Relaxed crystal structures

Hf2BN (Cmcm), relaxed in PBEsol:
{"group": "Cmcm", "cell": {"a": 3.307, "b": 18.502, "c": 3.159}, "sites": [["Hf", "4c", 0, 0.0723, 0.25], ["Hf", "4c", 0, 0.3075, 0.25], ["B", "4c", 0, 0.4753, 0.25], ["N", "4c", 0, 0.1903, 0.25]]}
